Relaxed structures from a DFT study of anatase TiO2 with 1 Sc for Ti and 1 Ta for Ti in 16 formula units; lowest arrangement found, stress-free

They can include metastable forms, forms that only their symmetry keeps from distorting, and reference structures, such as a clean host or a free molecule. Many lattices were held, and may come from another functional. Learned potentials proposed many of the starting structures, and made any amorphous part.

A crystal, started in the anatase structure (ScTaTi14O32), loosely relaxed in PBEsol with the lattice free:
{"group": "Pm", "cell": {"a": 7.584, "b": 7.573, "c": 9.64, "beta": 90.0}, "sites": [["O", "1a", 0.2399, 0, 0.0483], ["O", "1a", 0.247, 0, 0.4628], ["O", "1a", 0.4994, 0, 0.7784], ["O", "1a", 0.501, 0, 0.2166], ["O", "1a", 0.7503, 0, 0.4592], ["O", "1a", 0.7596, 0, 0.0506], ["O", "1a", 0.9969, 0, 0.7936], ["O", "1a", 0.9976, 0, 0.2155], ["O", "1b", 0.2469, 0.5, 0.4586], ["O", "1b", 0.2487, 0.5, 0.0442], ["O", "1b", 0.4987, 0.5, 0.2055], ["O", "1b", 0.499, 0.5, 0.7842], ["O", "1b", 0.7495, 0.5, 0.0435], ["O", "1b", 0.7504, 0.5, 0.4561], ["O", "1b", 0.9977, 0.5, 0.7929], ["O", "1b", 0.9993, 0.5, 0.2062], ["O", "2c", 0.2473, 0.2522, 0.7068], ["O", "2c", 0.2488, 0.2533, 0.2956], ["O", "2c", 0.499, 0.2524, 0.5398], ["O", "2c", 0.4996, 0.2592, 0.9481], ["O", "2c", 0.7493, 0.2508, 0.2939], ["O", "2c", 0.75, 0.2514, 0.7056], ["O", "2c", 0.9981, 0.2509, 0.5435], ["O", "2c", 0.9991, 0.251, 0.9557], ["Sc", "1a", 0.5022, 0, 0.9947], ["Ta", "1a", 0.2501, 0, 0.2539], ["Ti", "1a", 0.7506, 0, 0.2534], ["Ti", "1a", 0.995, 0, 0.9964], ["Ti", "1b", 0.2506, 0.5, 0.2472], ["Ti", "1b", 0.4998, 0.5, 0.9953], ["Ti", "1b", 0.7485, 0.5, 0.2494], ["Ti", "1b", 0.9979, 0.5, 0.0004], ["Ti", "2c", 0.2486, 0.2554, 0.5082], ["Ti", "2c", 0.501, 0.25, 0.7482], ["Ti", "2c", 0.7483, 0.2508, 0.4994], ["Ti", "2c", 0.9958, 0.2515, 0.7497]]}

A crystal, started in the anatase structure (ScTaTi14O32), loosely relaxed in PBEsol with the lattice free:
{"group": "Pm", "cell": {"a": 7.579, "b": 7.584, "c": 9.634, "beta": 90.08}, "sites": [["O", "1a", 0.2489, 0, 0.7044], ["O", "1a", 0.2559, 0, 0.2958], ["O", "1a", 0.4969, 0, 0.0381], ["O", "1a", 0.4973, 0, 0.4601], ["O", "1a", 0.7381, 0, 0.2967], ["O", "1a", 0.7451, 0, 0.7068], ["O", "1a", 0.9966, 0, 0.4646], ["O", "1a", 0.9981, 0, 0.0233], ["O", "1b", 0.2472, 0.5, 0.2856], ["O", "1b", 0.2483, 0.5, 0.6999], ["O", "1b", 0.4953, 0.5, 0.4491], ["O", "1b", 0.4955, 0.5, 0.0365], ["O", "1b", 0.7451, 0.5, 0.7031], ["O", "1b", 0.7463, 0.5, 0.285], ["O", "1b", 0.9988, 0.5, 0.4483], ["O", "1b", 0.9996, 0.5, 0.0281], ["O", "2c", 0.2476, 0.2517, 0.5382], ["O", "2c", 0.2483, 0.25, 0.9501], ["O", "2c", 0.4962, 0.2511, 0.7878], ["O", "2c", 0.4965, 0.2498, 0.2001], ["O", "2c", 0.7457, 0.25, 0.9511], ["O", "2c", 0.7462, 0.2496, 0.54], ["O", "2c", 0.9958, 0.258, 0.1919], ["O", "2c", 0.9971, 0.2525, 0.7841], ["Sc", "1a", 0.9971, 0, 0.2444], ["Ta", "1b", 0.7477, 0.5, 0.4939], ["Ti", "1a", 0.2506, 0, 0.4962], ["Ti", "1a", 0.496, 0, 0.2492], ["Ti", "1a", 0.7525, 0, 0.495], ["Ti", "1b", 0.0012, 0.5, 0.2319], ["Ti", "1b", 0.2468, 0.5, 0.4959], ["Ti", "1b", 0.4918, 0.5, 0.2361], ["Ti", "2c", 0.246, 0.2492, 0.7435], ["Ti", "2c", 0.4945, 0.2467, 0.9942], ["Ti", "2c", 0.746, 0.2457, 0.7517], ["Ti", "2c", 0.9993, 0.247, 0.9921]]}

A crystal, started in the anatase structure (ScTaTi14O32), loosely relaxed in PBEsol with the lattice free:
{"group": "P-4m2", "cell": {"a": 7.58, "c": 9.637}, "sites": [["O", "2e", 0, 0, 0.2799], ["O", "2f", 0.5, 0.5, 0.2913], ["O", "2g", 0, 0.5, 0.2854], ["O", "2g", 0, 0.5, 0.7075], ["O", "4j", 0, 0.2516, 0.039], ["O", "4j", 0, 0.2591, 0.4485], ["O", "4k", 0.2484, 0.5, 0.5447], ["O", "4k", 0.25, 0.5, 0.9579], ["O", "8l", 0.2507, 0.2509, 0.795], ["Sc", "1d", 0, 0, 0.5], ["Ta", "1c", 0.5, 0.5, 0.5], ["Ti", "2g", 0, 0.5, 0.4935], ["Ti", "4h", 0.2478, 0.2478, 0], ["Ti", "4j", 0, 0.2483, 0.2483], ["Ti", "4k", 0.2446, 0.5, 0.7576]]}

A crystal, started in the anatase structure (ScTaTi14O32), loosely relaxed in PBEsol with the lattice free:
{"group": "C2", "cell": {"a": 10.72, "b": 10.718, "c": 9.638, "beta": 90.03}, "sites": [["O", "4c", 0.0001, 0.5032, 0.2802], ["O", "4c", 0.0001, 0.2522, 0.2053], ["O", "4c", 0.0002, 0.0037, 0.2944], ["O", "4c", 0.0005, 0.7543, 0.7918], ["O", "4c", 0.1245, 0.1287, 0.4572], ["O", "4c", 0.1245, 0.1277, 0.0431], ["O", "4c", 0.1251, 0.8801, 0.9557], ["O", "4c", 0.1255, 0.8792, 0.5421], ["O", "4c", 0.1262, 0.3777, 0.9608], ["O", "4c", 0.1271, 0.6287, 0.041], ["O", "4c", 0.129, 0.3737, 0.5518], ["O", "4c", 0.1303, 0.6317, 0.4504], ["O", "4c", 0.2487, 0.0027, 0.7928], ["O", "4c", 0.2489, 0.0037, 0.2047], ["O", "4c", 0.2494, 0.2533, 0.2952], ["O", "4c", 0.25, 0.7535, 0.2849], ["Sc", "2b", 0, 0.5021, 0.5], ["Ta", "2a", 0, 0.7535, 0], ["Ti", "2a", 0, 0.2533, 0], ["Ti", "2b", 0, 0.0064, 0.5], ["Ti", "4c", 0.1244, 0.3783, 0.7527], ["Ti", "4c", 0.1247, 0.1291, 0.2497], ["Ti", "4c", 0.1266, 0.6251, 0.255], ["Ti", "4c", 0.1279, 0.8798, 0.742], ["Ti", "4c", 0.2478, 0.2538, 0.505], ["Ti", "4c", 0.2497, 0.0031, 0.0018]]}

A crystal, started in the anatase structure (ScTaTi14O32), relaxed in PBEsol with the lattice free:
{"group": "Pmm2", "cell": {"a": 7.573, "b": 7.585, "c": 9.639}, "sites": [["O", "1a", 0, 0, 0.0287], ["O", "1a", 0, 0, 0.471], ["O", "1b", 0, 0.5, 0.0361], ["O", "1b", 0, 0.5, 0.4591], ["O", "1c", 0.5, 0, 0.0465], ["O", "1c", 0.5, 0, 0.4672], ["O", "1d", 0.5, 0.5, 0.0462], ["O", "1d", 0.5, 0.5, 0.4594], ["O", "2e", 0.2519, 0, 0.7128], ["O", "2e", 0.2587, 0, 0.3032], ["O", "2f", 0.2517, 0.5, 0.2962], ["O", "2f", 0.253, 0.5, 0.7094], ["O", "2g", 0, 0.2522, 0.7902], ["O", "2g", 0, 0.2555, 0.1975], ["O", "2h", 0.5, 0.2505, 0.7944], ["O", "2h", 0.5, 0.2508, 0.2084], ["O", "4i", 0.251, 0.2509, 0.5466], ["O", "4i", 0.2518, 0.2508, 0.9567], ["Sc", "1a", 0, 0, 0.252], ["Ta", "1b", 0, 0.5, 0.2479], ["Ti", "1c", 0.5, 0, 0.2566], ["Ti", "1d", 0.5, 0.5, 0.2495], ["Ti", "2e", 0.2492, 0, 0.503], ["Ti", "2f", 0.2538, 0.5, 0.5094], ["Ti", "2g", 0, 0.2451, 0.9915], ["Ti", "2h", 0.5, 0.2482, 0.0026], ["Ti", "4i", 0.2525, 0.2476, 0.7513]]}

A crystal, started in the anatase structure (ScTaTi14O32), relaxed in r2SCAN+rVV10 with the lattice free:
{"group": "Pmm2", "cell": {"a": 7.582, "b": 7.595, "c": 9.615}, "sites": [["O", "1a", 0, 0, 0.0279], ["O", "1a", 0, 0, 0.4717], ["O", "1b", 0, 0.5, 0.0356], ["O", "1b", 0, 0.5, 0.4594], ["O", "1c", 0.5, 0, 0.046], ["O", "1c", 0.5, 0, 0.4677], ["O", "1d", 0.5, 0.5, 0.0458], ["O", "1d", 0.5, 0.5, 0.4599], ["O", "2e", 0.2518, 0, 0.7132], ["O", "2e", 0.2588, 0, 0.3026], ["O", "2f", 0.2515, 0.5, 0.2956], ["O", "2f", 0.253, 0.5, 0.7097], ["O", "2g", 0, 0.2523, 0.7898], ["O", "2g", 0, 0.2558, 0.1981], ["O", "2h", 0.5, 0.2504, 0.794], ["O", "2h", 0.5, 0.2509, 0.2089], ["O", "4i", 0.251, 0.251, 0.5461], ["O", "4i", 0.2517, 0.2509, 0.9572], ["Sc", "1a", 0, 0, 0.2518], ["Ta", "1b", 0, 0.5, 0.2478], ["Ti", "1c", 0.5, 0, 0.2568], ["Ti", "1d", 0.5, 0.5, 0.2497], ["Ti", "2e", 0.2491, 0, 0.503], ["Ti", "2f", 0.2538, 0.5, 0.5092], ["Ti", "2g", 0, 0.2451, 0.9916], ["Ti", "2h", 0.5, 0.2482, 0.0027], ["Ti", "4i", 0.2526, 0.2476, 0.7513]]}

A crystal, started in the anatase structure (ScTaTi14O32), relaxed in LDA with the lattice free:
{"group": "Pmm2", "cell": {"a": 7.518, "b": 7.528, "c": 9.551}, "sites": [["O", "1a", 0, 0, 0.0283], ["O", "1a", 0, 0, 0.4712], ["O", "1b", 0, 0.5, 0.0355], ["O", "1b", 0, 0.5, 0.4601], ["O", "1c", 0.5, 0, 0.0462], ["O", "1c", 0.5, 0, 0.4673], ["O", "1d", 0.5, 0.5, 0.0458], ["O", "1d", 0.5, 0.5, 0.4599], ["O", "2e", 0.252, 0, 0.713], ["O", "2e", 0.2585, 0, 0.3026], ["O", "2f", 0.252, 0.5, 0.2965], ["O", "2f", 0.2532, 0.5, 0.7101], ["O", "2g", 0, 0.2522, 0.7894], ["O", "2g", 0, 0.2551, 0.1975], ["O", "2h", 0.5, 0.2504, 0.7942], ["O", "2h", 0.5, 0.2509, 0.2088], ["O", "4i", 0.251, 0.2509, 0.5462], ["O", "4i", 0.2517, 0.251, 0.9571], ["Sc", "1a", 0, 0, 0.2519], ["Ta", "1b", 0, 0.5, 0.2482], ["Ti", "1c", 0.5, 0, 0.2563], ["Ti", "1d", 0.5, 0.5, 0.2498], ["Ti", "2e", 0.2492, 0, 0.503], ["Ti", "2f", 0.2538, 0.5, 0.5095], ["Ti", "2g", 0, 0.2452, 0.9914], ["Ti", "2h", 0.5, 0.2484, 0.0024], ["Ti", "4i", 0.2524, 0.2477, 0.7513]]}
